Relaxed structures from a DFT study of ZnEt2 adsorbed on Ru(0001), with a full layer of H in fcc hollows

They can include metastable forms and reference structures, such as a clean host or a free molecule. Learned potentials proposed many of the starting structures, and made any amorphous part.

A slab (C4H35Ru100Zn), relaxed in r2SCAN+rVV10 with the first 50 atoms held:
140
Lattice="13.485 0 0 -6.7425 11.6784 0 0 0 31" pbc="T T F"
Ru 0 1.557 5
Ru 2.697 1.557 5
Ru 5.394 1.557 5
Ru 8.091 1.557 5
Ru 10.788 1.557 5
Ru -1.349 3.893 5
Ru 1.349 3.893 5
Ru 4.045 3.893 5
Ru 6.742 3.893 5
Ru 9.44 3.893 5
Ru -2.697 6.229 5
Ru 0 6.229 5
Ru 2.697 6.229 5
Ru 5.394 6.229 5
Ru 8.091 6.229 5
Ru -4.045 8.564 5
Ru -1.349 8.564 5
Ru 1.349 8.564 5
Ru 4.045 8.564 5
Ru 6.742 8.564 5
Ru -5.394 10.9 5
Ru -2.697 10.9 5
Ru 0 10.9 5
Ru 2.697 10.9 5
Ru 5.394 10.9 5
Ru 1.349 0.779 7.126
Ru 4.045 0.779 7.126
Ru 6.742 0.779 7.126
Ru 9.44 0.779 7.126
Ru 12.136 0.779 7.126
Ru 0 3.114 7.126
Ru 2.697 3.114 7.126
Ru 5.394 3.114 7.126
Ru 8.091 3.114 7.126
Ru 10.788 3.114 7.126
Ru -1.349 5.45 7.126
Ru 1.349 5.45 7.126
Ru 4.045 5.45 7.126
Ru 6.742 5.45 7.126
Ru 9.44 5.45 7.126
Ru -2.697 7.786 7.126
Ru 0 7.786 7.126
Ru 2.697 7.786 7.126
Ru 5.394 7.786 7.126
Ru 8.091 7.786 7.126
Ru -4.045 10.121 7.126
Ru -1.349 10.121 7.126
Ru 1.349 10.121 7.126
Ru 4.045 10.121 7.126
Ru 6.742 10.121 7.126
Ru 0.002 1.555 9.236
Ru 2.7 1.556 9.234
Ru 5.397 1.556 9.233
Ru 8.093 1.555 9.236
Ru 10.791 1.555 9.235
Ru -1.345 3.891 9.234
Ru 1.351 3.891 9.234
Ru 4.048 3.891 9.235
Ru 6.745 3.892 9.234
Ru 9.443 3.891 9.236
Ru -2.694 6.227 9.236
Ru 0.003 6.227 9.235
Ru 2.7 6.227 9.236
Ru 5.397 6.227 9.235
Ru 8.093 6.227 9.235
Ru -4.043 8.562 9.235
Ru -1.346 8.563 9.235
Ru 1.351 8.562 9.234
Ru 4.048 8.563 9.236
Ru 6.745 8.563 9.236
Ru -5.391 10.898 9.236
Ru -2.694 10.898 9.235
Ru 0.002 10.898 9.235
Ru 2.7 10.899 9.233
Ru 5.396 10.899 9.235
Ru 1.35 0.779 11.345
Ru 4.046 0.779 11.345
Ru 6.741 0.779 11.345
Ru 9.44 0.777 11.344
Ru 0.001 3.115 11.348
Ru 2.698 3.114 11.346
Ru 5.395 3.113 11.347
Ru 8.09 3.115 11.346
Ru 10.786 3.117 11.344
Ru -1.348 5.449 11.347
Ru 1.348 5.449 11.346
Ru 4.046 5.45 11.346
Ru 6.743 5.45 11.347
Ru 9.44 5.449 11.348
Ru -2.697 7.785 11.346
Ru 0 7.785 11.346
Ru 2.697 7.785 11.347
Ru 5.395 7.785 11.347
Ru 8.091 7.787 11.347
Ru -4.045 10.12 11.346
Ru -1.348 10.121 11.347
Ru 1.348 10.12 11.346
Ru 4.044 10.122 11.348
Ru 6.745 10.118 11.343
Ru 12.136 0.778 11.355
H -0.004 0.013 12.365
H 5.392 0.001 12.38
H 10.794 0.002 12.389
H -1.335 2.33 12.372
H 1.348 2.343 12.379
H 4.043 2.335 12.38
H 6.744 2.335 12.381
H 9.429 2.34 12.364
H -2.698 4.679 12.38
H -0.003 4.67 12.382
H 2.697 4.671 12.379
H 5.393 4.671 12.379
H 8.091 4.671 12.382
H -1.349 7.007 12.38
H 1.347 7.007 12.38
H 4.045 7.007 12.38
H 6.742 7.009 12.381
H 9.437 7.007 12.379
H -5.388 9.343 12.382
H -2.698 9.344 12.381
H 0 9.343 12.38
H 2.696 9.346 12.382
H 5.381 9.336 12.374
H -4.035 11.673 12.369
H 1.337 11.673 12.371
H 10.8 2.771 14.336
H 6.52 10.327 14.333
H 1.547 0.528 14.385
H 9.009 0.92 14.399
Zn 12.028 0.708 15.083
C 9.243 1.567 15.25
C 10.68 2.095 15.19
H 8.505 2.376 15.243
H -4.665 10.749 15.211
C 6.641 11.007 15.184
C -5.413 11.55 15.233
H 1.508 0.457 16.138
H 10.889 2.704 16.078
H 6.443 10.399 16.076
H 9.068 0.976 16.152

A slab (C4H35Ru100Zn), relaxed in r2SCAN+rVV10 with the first 50 atoms held:
140
Lattice="13.485 0 0 -6.7425 11.6784 0 0 0 31" pbc="T T F"
Ru 0 1.557 5
Ru 2.697 1.557 5
Ru 5.394 1.557 5
Ru 8.091 1.557 5
Ru 10.788 1.557 5
Ru -1.349 3.893 5
Ru 1.349 3.893 5
Ru 4.045 3.893 5
Ru 6.742 3.893 5
Ru 9.44 3.893 5
Ru -2.697 6.229 5
Ru 0 6.229 5
Ru 2.697 6.229 5
Ru 5.394 6.229 5
Ru 8.091 6.229 5
Ru -4.045 8.564 5
Ru -1.349 8.564 5
Ru 1.349 8.564 5
Ru 4.045 8.564 5
Ru 6.742 8.564 5
Ru -5.394 10.9 5
Ru -2.697 10.9 5
Ru 0 10.9 5
Ru 2.697 10.9 5
Ru 5.394 10.9 5
Ru 1.349 0.779 7.126
Ru 4.045 0.779 7.126
Ru 6.742 0.779 7.126
Ru 9.44 0.779 7.126
Ru 12.136 0.779 7.126
Ru 0 3.114 7.126
Ru 2.697 3.114 7.126
Ru 5.394 3.114 7.126
Ru 8.091 3.114 7.126
Ru 10.788 3.114 7.126
Ru -1.349 5.45 7.126
Ru 1.349 5.45 7.126
Ru 4.045 5.45 7.126
Ru 6.742 5.45 7.126
Ru 9.44 5.45 7.126
Ru -2.697 7.786 7.126
Ru 0 7.786 7.126
Ru 2.697 7.786 7.126
Ru 5.394 7.786 7.126
Ru 8.091 7.786 7.126
Ru -4.045 10.121 7.126
Ru -1.349 10.121 7.126
Ru 1.349 10.121 7.126
Ru 4.045 10.121 7.126
Ru 6.742 10.121 7.126
Ru 0.002 1.555 9.236
Ru 2.7 1.556 9.234
Ru 5.397 1.556 9.233
Ru 8.094 1.555 9.236
Ru 10.791 1.555 9.235
Ru -1.346 3.891 9.234
Ru 1.351 3.891 9.234
Ru 4.049 3.891 9.235
Ru 6.745 3.892 9.234
Ru 9.443 3.891 9.236
Ru -2.694 6.227 9.236
Ru 0.003 6.227 9.235
Ru 2.7 6.227 9.236
Ru 5.397 6.227 9.235
Ru 8.093 6.227 9.235
Ru -4.043 8.562 9.234
Ru -1.346 8.563 9.235
Ru 1.351 8.562 9.234
Ru 4.048 8.563 9.236
Ru 6.745 8.563 9.236
Ru -5.391 10.898 9.236
Ru -2.694 10.898 9.235
Ru 0.002 10.898 9.235
Ru 2.7 10.899 9.233
Ru 5.396 10.899 9.235
Ru 1.35 0.779 11.344
Ru 4.047 0.779 11.345
Ru 6.741 0.779 11.345
Ru 9.44 0.777 11.344
Ru 0.001 3.115 11.348
Ru 2.698 3.114 11.346
Ru 5.395 3.113 11.346
Ru 8.09 3.115 11.346
Ru 10.787 3.117 11.344
Ru -1.348 5.45 11.347
Ru 1.349 5.45 11.346
Ru 4.046 5.45 11.346
Ru 6.743 5.45 11.347
Ru 9.44 5.449 11.348
Ru -2.697 7.785 11.346
Ru 0 7.785 11.346
Ru 2.697 7.785 11.347
Ru 5.395 7.785 11.347
Ru 8.091 7.787 11.347
Ru -4.045 10.12 11.346
Ru -1.348 10.121 11.347
Ru 1.348 10.12 11.345
Ru 4.045 10.122 11.349
Ru 6.745 10.118 11.344
Ru 12.136 0.779 11.356
H -0.004 0.013 12.364
H 5.392 0.002 12.38
H 10.795 0.002 12.388
H -1.335 2.33 12.373
H 1.348 2.345 12.378
H 4.042 2.335 12.381
H 6.744 2.335 12.381
H 9.429 2.341 12.364
H -2.698 4.679 12.38
H -0.003 4.67 12.382
H 2.697 4.671 12.379
H 5.393 4.671 12.379
H 8.091 4.671 12.382
H -1.349 7.007 12.38
H 1.347 7.007 12.38
H 4.045 7.007 12.38
H 6.742 7.009 12.381
H 9.438 7.007 12.379
H -5.387 9.343 12.382
H -2.698 9.344 12.38
H 0 9.343 12.38
H 2.696 9.346 12.382
H 5.382 9.338 12.376
H -4.035 11.672 12.368
H 1.336 11.672 12.37
H 10.768 2.758 14.345
H 1.576 0.651 14.369
H 9.038 0.848 14.384
H 6.618 10.385 14.353
Zn 12.058 0.732 15.087
C 9.245 1.496 15.241
C 10.663 2.072 15.194
H 8.48 2.281 15.233
H -4.578 10.903 15.211
C 6.719 11.08 15.195
C -5.356 11.676 15.227
H 1.549 0.602 16.122
H 9.083 0.894 16.138
H 10.847 2.681 16.088
H 6.549 10.478 16.095

A slab (C4H35Ru100Zn), relaxed in r2SCAN+rVV10 with the first 50 atoms held:
140
Lattice="13.485 0 0 -6.7425 11.6784 0 0 0 31" pbc="T T F"
Ru 0 1.557 5
Ru 2.697 1.557 5
Ru 5.394 1.557 5
Ru 8.091 1.557 5
Ru 10.788 1.557 5
Ru -1.349 3.893 5
Ru 1.349 3.893 5
Ru 4.045 3.893 5
Ru 6.742 3.893 5
Ru 9.44 3.893 5
Ru -2.697 6.229 5
Ru 0 6.229 5
Ru 2.697 6.229 5
Ru 5.394 6.229 5
Ru 8.091 6.229 5
Ru -4.045 8.564 5
Ru -1.349 8.564 5
Ru 1.349 8.564 5
Ru 4.045 8.564 5
Ru 6.742 8.564 5
Ru -5.394 10.9 5
Ru -2.697 10.9 5
Ru 0 10.9 5
Ru 2.697 10.9 5
Ru 5.394 10.9 5
Ru 1.349 0.779 7.126
Ru 4.045 0.779 7.126
Ru 6.742 0.779 7.126
Ru 9.44 0.779 7.126
Ru 12.136 0.779 7.126
Ru 0 3.114 7.126
Ru 2.697 3.114 7.126
Ru 5.394 3.114 7.126
Ru 8.091 3.114 7.126
Ru 10.788 3.114 7.126
Ru -1.349 5.45 7.126
Ru 1.349 5.45 7.126
Ru 4.045 5.45 7.126
Ru 6.742 5.45 7.126
Ru 9.44 5.45 7.126
Ru -2.697 7.786 7.126
Ru 0 7.786 7.126
Ru 2.697 7.786 7.126
Ru 5.394 7.786 7.126
Ru 8.091 7.786 7.126
Ru -4.045 10.121 7.126
Ru -1.349 10.121 7.126
Ru 1.349 10.121 7.126
Ru 4.045 10.121 7.126
Ru 6.742 10.121 7.126
Ru -0.015 1.544 9.245
Ru 10.809 1.542 9.246
Ru 2.702 1.554 9.234
Ru 5.399 1.554 9.233
Ru 8.095 1.553 9.235
Ru -1.349 3.883 9.236
Ru 1.351 3.892 9.233
Ru 4.05 3.891 9.228
Ru 6.741 3.891 9.228
Ru 9.441 3.895 9.226
Ru -2.695 6.228 9.233
Ru 0.004 6.23 9.233
Ru 2.699 6.229 9.234
Ru 5.396 6.218 9.223
Ru 8.096 6.229 9.234
Ru -4.042 8.56 9.232
Ru -1.345 8.562 9.235
Ru 1.35 8.56 9.233
Ru 4.047 8.568 9.237
Ru 6.749 8.564 9.233
Ru -5.403 10.903 9.235
Ru -2.691 10.898 9.234
Ru 0 10.898 9.234
Ru 2.708 10.905 9.235
Ru 5.396 10.917 9.234
Ru 1.375 0.778 11.335
Ru 4.042 0.78 11.345
Ru 6.755 0.781 11.346
Ru 9.426 0.783 11.34
Ru 0.01 3.142 11.325
Ru 2.702 3.115 11.339
Ru 5.395 3.115 11.343
Ru 8.085 3.119 11.334
Ru 10.774 3.137 11.325
Ru 1.35 5.447 11.345
Ru 4.048 5.447 11.343
Ru 6.741 5.445 11.341
Ru 9.442 5.444 11.344
Ru -1.345 5.453 11.344
Ru 5.399 7.739 11.32
Ru -2.693 7.789 11.345
Ru 0 7.788 11.345
Ru 2.701 7.791 11.342
Ru 8.093 7.788 11.346
Ru -4.038 10.117 11.342
Ru -1.347 10.119 11.347
Ru 1.345 10.119 11.341
Ru 4.019 10.124 11.344
Ru 6.767 10.115 11.359
Ru 12.157 0.789 11.817
H -1.392 2.488 12.334
H 5.424 9.245 12.314
H 2.716 0 12.382
H 5.396 0.004 12.371
H 8.079 -0.001 12.383
H 1.366 2.334 12.364
H 4.046 2.337 12.376
H 6.744 2.339 12.377
H 9.426 2.335 12.362
H -2.7 4.686 12.381
H 0.006 4.689 12.385
H 2.701 4.671 12.378
H 5.392 4.668 12.38
H 8.088 4.669 12.378
H -1.349 7.006 12.381
H 1.353 7.007 12.375
H 4.044 7 12.373
H 6.747 7 12.379
H 9.437 7.004 12.374
H -2.699 9.346 12.384
H 0.003 9.345 12.382
H 2.704 9.338 12.389
H 8.085 9.338 12.393
H -6.591 11.614 12.419
H 10.669 0 12.468
Zn 5.209 10.572 13.685
C 12.425 1.253 14.018
H -0.319 2.053 13.992
H 10.761 2.602 14.329
H 12.954 0.464 14.582
H 5.189 7.622 14.679
H 10.389 0.941 14.756
C 11.182 1.694 14.764
H 3.529 8.182 14.8
C 4.51 8.234 15.28
C 5.006 9.67 15.404
H 11.428 1.904 15.811
H 5.982 9.703 15.899
H 4.324 10.272 16.013
H 4.42 7.751 16.259

A slab (H25Ru100), relaxed in r2SCAN+rVV10 with the first 50 atoms held:
125
Lattice="13.485 0 0 -6.7425 11.6784 0 0 0 24" pbc="T T F"
Ru 0 1.557 5
Ru 2.697 1.557 5
Ru 5.394 1.557 5
Ru 8.091 1.557 5
Ru 10.788 1.557 5
Ru -1.349 3.893 5
Ru 1.349 3.893 5
Ru 4.045 3.893 5
Ru 6.742 3.893 5
Ru 9.44 3.893 5
Ru -2.697 6.229 5
Ru 0 6.229 5
Ru 2.697 6.229 5
Ru 5.394 6.229 5
Ru 8.091 6.229 5
Ru -4.045 8.564 5
Ru -1.349 8.564 5
Ru 1.349 8.564 5
Ru 4.045 8.564 5
Ru 6.742 8.564 5
Ru -5.394 10.9 5
Ru -2.697 10.9 5
Ru 0 10.9 5
Ru 2.697 10.9 5
Ru 5.394 10.9 5
Ru 1.349 0.779 7.126
Ru 4.045 0.779 7.126
Ru 6.742 0.779 7.126
Ru 9.44 0.779 7.126
Ru 12.136 0.779 7.126
Ru 0 3.114 7.126
Ru 2.697 3.114 7.126
Ru 5.394 3.114 7.126
Ru 8.091 3.114 7.126
Ru 10.788 3.114 7.126
Ru -1.349 5.45 7.126
Ru 1.349 5.45 7.126
Ru 4.045 5.45 7.126
Ru 6.742 5.45 7.126
Ru 9.44 5.45 7.126
Ru -2.697 7.786 7.126
Ru 0 7.786 7.126
Ru 2.697 7.786 7.126
Ru 5.394 7.786 7.126
Ru 8.091 7.786 7.126
Ru -4.045 10.121 7.126
Ru -1.349 10.121 7.126
Ru 1.349 10.121 7.126
Ru 4.045 10.121 7.126
Ru 6.742 10.121 7.126
Ru 0.003 1.555 9.235
Ru 2.7 1.556 9.235
Ru 5.397 1.555 9.235
Ru 8.094 1.555 9.235
Ru 10.791 1.556 9.235
Ru -1.346 3.891 9.235
Ru 1.351 3.891 9.235
Ru 4.048 3.891 9.235
Ru 6.745 3.891 9.235
Ru 9.442 3.891 9.235
Ru -2.694 6.227 9.235
Ru 0.003 6.227 9.235
Ru 2.7 6.227 9.235
Ru 5.397 6.227 9.235
Ru 8.094 6.227 9.235
Ru -4.043 8.562 9.235
Ru -1.346 8.562 9.235
Ru 1.351 8.563 9.235
Ru 4.048 8.562 9.235
Ru 6.745 8.562 9.235
Ru -5.391 10.898 9.235
Ru -2.694 10.898 9.235
Ru 0.003 10.898 9.235
Ru 2.7 10.899 9.235
Ru 5.397 10.898 9.235
Ru 1.349 0.778 11.346
Ru 4.046 0.778 11.346
Ru 6.743 0.778 11.346
Ru 9.44 0.778 11.346
Ru 12.137 0.778 11.346
Ru 0 3.114 11.346
Ru 2.697 3.114 11.346
Ru 5.395 3.114 11.346
Ru 8.091 3.114 11.346
Ru 10.788 3.114 11.346
Ru -1.348 5.45 11.346
Ru 1.349 5.45 11.346
Ru 4.046 5.45 11.346
Ru 6.743 5.45 11.346
Ru 9.44 5.45 11.346
Ru -2.697 7.785 11.346
Ru 0 7.785 11.346
Ru 2.697 7.785 11.346
Ru 5.394 7.785 11.346
Ru 8.091 7.785 11.346
Ru -4.045 10.121 11.346
Ru -1.348 10.121 11.346
Ru 1.349 10.121 11.346
Ru 4.046 10.121 11.346
Ru 6.743 10.121 11.346
H -0.001 0.001 12.379
H 2.696 0.001 12.379
H 5.393 0.001 12.379
H 8.09 0 12.38
H 10.787 0 12.379
H -1.35 2.336 12.379
H 1.348 2.336 12.379
H 4.045 2.337 12.379
H 6.742 2.336 12.379
H 9.439 2.336 12.379
H -2.698 4.672 12.379
H -0.001 4.672 12.379
H 2.696 4.672 12.379
H 5.393 4.672 12.379
H 8.09 4.672 12.379
H -4.046 7.008 12.379
H -1.349 7.008 12.379
H 1.348 7.008 12.379
H 4.044 7.008 12.379
H 6.742 7.008 12.379
H -5.395 9.343 12.379
H -2.698 9.343 12.379
H -0.001 9.343 12.379
H 2.696 9.343 12.379
H 5.393 9.343 12.379

A slab (C4H35Ru100Zn), relaxed in rev-vdW-DF2 with the first 50 atoms held:
140
Lattice="13.5565 0 0 -6.7782 11.7403 0 0 0 31.1643" pbc="T T F"
Ru 0 1.565 5.027
Ru 2.711 1.565 5.027
Ru 5.423 1.565 5.027
Ru 8.134 1.565 5.027
Ru 10.845 1.565 5.027
Ru -1.356 3.914 5.027
Ru 1.356 3.914 5.027
Ru 4.066 3.914 5.027
Ru 6.778 3.914 5.027
Ru 9.49 3.914 5.027
Ru -2.711 6.262 5.027
Ru 0 6.262 5.027
Ru 2.711 6.262 5.027
Ru 5.423 6.262 5.027
Ru 8.134 6.262 5.027
Ru -4.066 8.609 5.027
Ru -1.356 8.609 5.027
Ru 1.356 8.609 5.027
Ru 4.066 8.609 5.027
Ru 6.778 8.609 5.027
Ru -5.423 10.958 5.027
Ru -2.711 10.958 5.027
Ru 0 10.958 5.027
Ru 2.711 10.958 5.027
Ru 5.423 10.958 5.027
Ru 1.356 0.783 7.164
Ru 4.066 0.783 7.164
Ru 6.778 0.783 7.164
Ru 9.49 0.783 7.164
Ru 12.2 0.783 7.164
Ru 0 3.131 7.164
Ru 2.711 3.131 7.164
Ru 5.423 3.131 7.164
Ru 8.134 3.131 7.164
Ru 10.845 3.131 7.164
Ru -1.356 5.479 7.164
Ru 1.356 5.479 7.164
Ru 4.066 5.479 7.164
Ru 6.778 5.479 7.164
Ru 9.49 5.479 7.164
Ru -2.711 7.827 7.164
Ru 0 7.827 7.164
Ru 2.711 7.827 7.164
Ru 5.423 7.827 7.164
Ru 8.134 7.827 7.164
Ru -4.066 10.175 7.164
Ru -1.356 10.175 7.164
Ru 1.356 10.175 7.164
Ru 4.066 10.175 7.164
Ru 6.778 10.175 7.164
Ru 0.003 1.564 9.283
Ru 2.714 1.563 9.283
Ru 5.425 1.563 9.283
Ru 8.136 1.564 9.284
Ru 10.848 1.564 9.284
Ru -1.353 3.912 9.284
Ru 1.358 3.912 9.285
Ru 4.07 3.912 9.285
Ru 6.781 3.912 9.284
Ru 9.492 3.912 9.284
Ru -2.709 6.26 9.284
Ru 0.003 6.26 9.282
Ru 2.714 6.26 9.283
Ru 5.425 6.26 9.283
Ru 8.137 6.26 9.283
Ru -4.064 8.608 9.285
Ru -1.353 8.608 9.284
Ru 1.358 8.608 9.283
Ru 4.07 8.608 9.284
Ru 6.781 8.608 9.284
Ru -5.42 10.956 9.284
Ru -2.709 10.957 9.284
Ru 0.003 10.956 9.283
Ru 2.714 10.956 9.284
Ru 5.426 10.957 9.283
Ru 1.356 0.783 11.405
Ru 4.068 0.783 11.406
Ru 6.78 0.782 11.406
Ru 9.49 0.782 11.405
Ru 12.201 0.782 11.405
Ru 0.001 3.13 11.406
Ru 2.712 3.129 11.405
Ru 5.423 3.13 11.405
Ru 8.135 3.13 11.405
Ru 10.846 3.13 11.406
Ru -1.355 5.478 11.405
Ru 1.355 5.477 11.402
Ru 4.068 5.478 11.403
Ru 6.779 5.478 11.405
Ru 9.49 5.478 11.405
Ru -2.71 7.826 11.406
Ru 0 7.826 11.405
Ru 2.713 7.826 11.41
Ru 5.424 7.826 11.406
Ru 8.134 7.826 11.406
Ru -4.066 10.175 11.405
Ru -1.355 10.175 11.405
Ru 1.355 10.177 11.402
Ru 4.069 10.175 11.403
Ru 6.78 10.175 11.405
H 2.71 0.001 12.448
H 5.423 -0.001 12.449
H 8.136 0.006 12.448
H 10.843 0.007 12.444
H 13.554 0 12.449
H -1.356 2.348 12.449
H 1.356 2.35 12.45
H 6.777 2.348 12.448
H 9.489 2.348 12.449
H 4.066 2.351 12.45
H -2.711 4.697 12.448
H -0.006 4.694 12.447
H 2.71 4.689 12.437
H 5.428 4.693 12.445
H 8.133 4.697 12.448
H -4.067 7.045 12.448
H 6.775 7.043 12.45
H 1.356 7.057 12.443
H -5.423 9.393 12.448
H -2.712 9.394 12.448
H -0.009 9.386 12.444
H 2.715 9.383 12.436
H 5.428 9.39 12.446
H -1.352 7.044 12.451
H 4.06 7.054 12.45
H 1.474 5.495 14.489
H 4.051 5.553 14.504
H 1.413 10.128 14.466
H 3.992 10.146 14.512
Zn 2.014 7.824 15.288
C 1.988 9.776 15.341
H 3.3 11.544 15.348
H 3.413 4.146 15.367
C 3.45 5.249 15.377
C 2.047 5.872 15.355
C 3.37 10.442 15.373
H 1.48 5.558 16.248
H 1.401 10.081 16.225
H 4.016 5.548 16.273
H 3.933 10.172 16.279

A slab (C4H35Ru100Zn), relaxed in vdW-DF2 with the first 50 atoms held:
140
Lattice="13.9732 0 0 -6.9866 12.1011 0 0 0 32.1222" pbc="T T F"
Ru 0 1.613 5.181
Ru 2.795 1.613 5.181
Ru 5.589 1.613 5.181
Ru 8.384 1.613 5.181
Ru 11.178 1.613 5.181
Ru -1.398 4.034 5.181
Ru 1.398 4.034 5.181
Ru 4.191 4.034 5.181
Ru 6.986 4.034 5.181
Ru 9.782 4.034 5.181
Ru -2.795 6.455 5.181
Ru 0 6.455 5.181
Ru 2.795 6.455 5.181
Ru 5.589 6.455 5.181
Ru 8.384 6.455 5.181
Ru -4.191 8.874 5.181
Ru -1.398 8.874 5.181
Ru 1.398 8.874 5.181
Ru 4.191 8.874 5.181
Ru 6.986 8.874 5.181
Ru -5.589 11.295 5.181
Ru -2.795 11.295 5.181
Ru 0 11.295 5.181
Ru 2.795 11.295 5.181
Ru 5.589 11.295 5.181
Ru 1.398 0.807 7.384
Ru 4.191 0.807 7.384
Ru 6.986 0.807 7.384
Ru 9.782 0.807 7.384
Ru 12.575 0.807 7.384
Ru 0 3.227 7.384
Ru 2.795 3.227 7.384
Ru 5.589 3.227 7.384
Ru 8.384 3.227 7.384
Ru 11.178 3.227 7.384
Ru -1.398 5.647 7.384
Ru 1.398 5.647 7.384
Ru 4.191 5.647 7.384
Ru 6.986 5.647 7.384
Ru 9.782 5.647 7.384
Ru -2.795 8.068 7.384
Ru 0 8.068 7.384
Ru 2.795 8.068 7.384
Ru 5.589 8.068 7.384
Ru 8.384 8.068 7.384
Ru -4.191 10.487 7.384
Ru -1.398 10.487 7.384
Ru 1.398 10.487 7.384
Ru 4.191 10.487 7.384
Ru 6.986 10.487 7.384
Ru 0.003 1.612 9.569
Ru 2.797 1.612 9.569
Ru 5.592 1.612 9.569
Ru 8.386 1.612 9.569
Ru 11.181 1.612 9.57
Ru -1.395 4.032 9.57
Ru 1.4 4.032 9.57
Ru 4.195 4.032 9.57
Ru 6.989 4.032 9.57
Ru 9.784 4.032 9.57
Ru -2.792 6.453 9.569
Ru 0.002 6.453 9.568
Ru 2.797 6.453 9.567
Ru 5.592 6.453 9.568
Ru 8.387 6.453 9.569
Ru -4.189 8.873 9.57
Ru -1.395 8.873 9.569
Ru 1.399 8.873 9.569
Ru 4.195 8.872 9.569
Ru 6.989 8.873 9.57
Ru -5.586 11.293 9.569
Ru -2.792 11.294 9.57
Ru 0.003 11.293 9.569
Ru 2.797 11.293 9.569
Ru 5.593 11.294 9.568
Ru 1.397 0.807 11.756
Ru 4.192 0.808 11.757
Ru 6.987 0.806 11.757
Ru 9.781 0.807 11.757
Ru 12.575 0.806 11.756
Ru 0 3.227 11.757
Ru 2.795 3.226 11.757
Ru 5.589 3.227 11.757
Ru 8.384 3.227 11.756
Ru 11.179 3.227 11.756
Ru -1.397 5.647 11.756
Ru 1.396 5.646 11.752
Ru 4.192 5.647 11.753
Ru 6.987 5.647 11.756
Ru 9.781 5.647 11.756
Ru -2.794 8.068 11.756
Ru -0.001 8.068 11.756
Ru 2.796 8.067 11.757
Ru 5.589 8.067 11.757
Ru 8.384 8.067 11.756
Ru -4.192 10.488 11.756
Ru -1.397 10.488 11.756
Ru 1.396 10.49 11.752
Ru 4.194 10.489 11.751
Ru 6.987 10.489 11.756
H 2.793 0.001 12.777
H 5.588 0.001 12.778
H 8.385 0.004 12.778
H 11.175 0.007 12.774
H 13.97 0 12.778
H -1.399 2.421 12.777
H 1.396 2.422 12.779
H 4.19 2.424 12.78
H 6.985 2.421 12.777
H 9.78 2.42 12.778
H -2.796 4.843 12.777
H -0.004 4.841 12.777
H 2.791 4.836 12.768
H 5.591 4.839 12.775
H 8.382 4.842 12.777
H -4.193 7.262 12.777
H -1.396 7.262 12.779
H 1.398 7.272 12.772
H 4.186 7.27 12.779
H 6.982 7.261 12.779
H -5.591 9.683 12.777
H -2.796 9.683 12.777
H -0.005 9.678 12.777
H 2.795 9.674 12.762
H 5.593 9.679 12.775
H 4.173 5.773 15.022
H 4.28 10.413 15.007
H 1.701 10.483 15.037
H 1.598 5.821 15.05
H 3.668 11.847 15.825
H 3.5 4.377 15.858
C 3.583 5.47 15.892
C 2.192 6.148 15.911
Zn 2.232 8.142 15.88
C 2.282 10.136 15.899
C 3.703 10.752 15.873
H 4.166 5.724 16.782
H 1.636 5.84 16.803
H 1.743 10.475 16.79
H 4.274 10.482 16.765
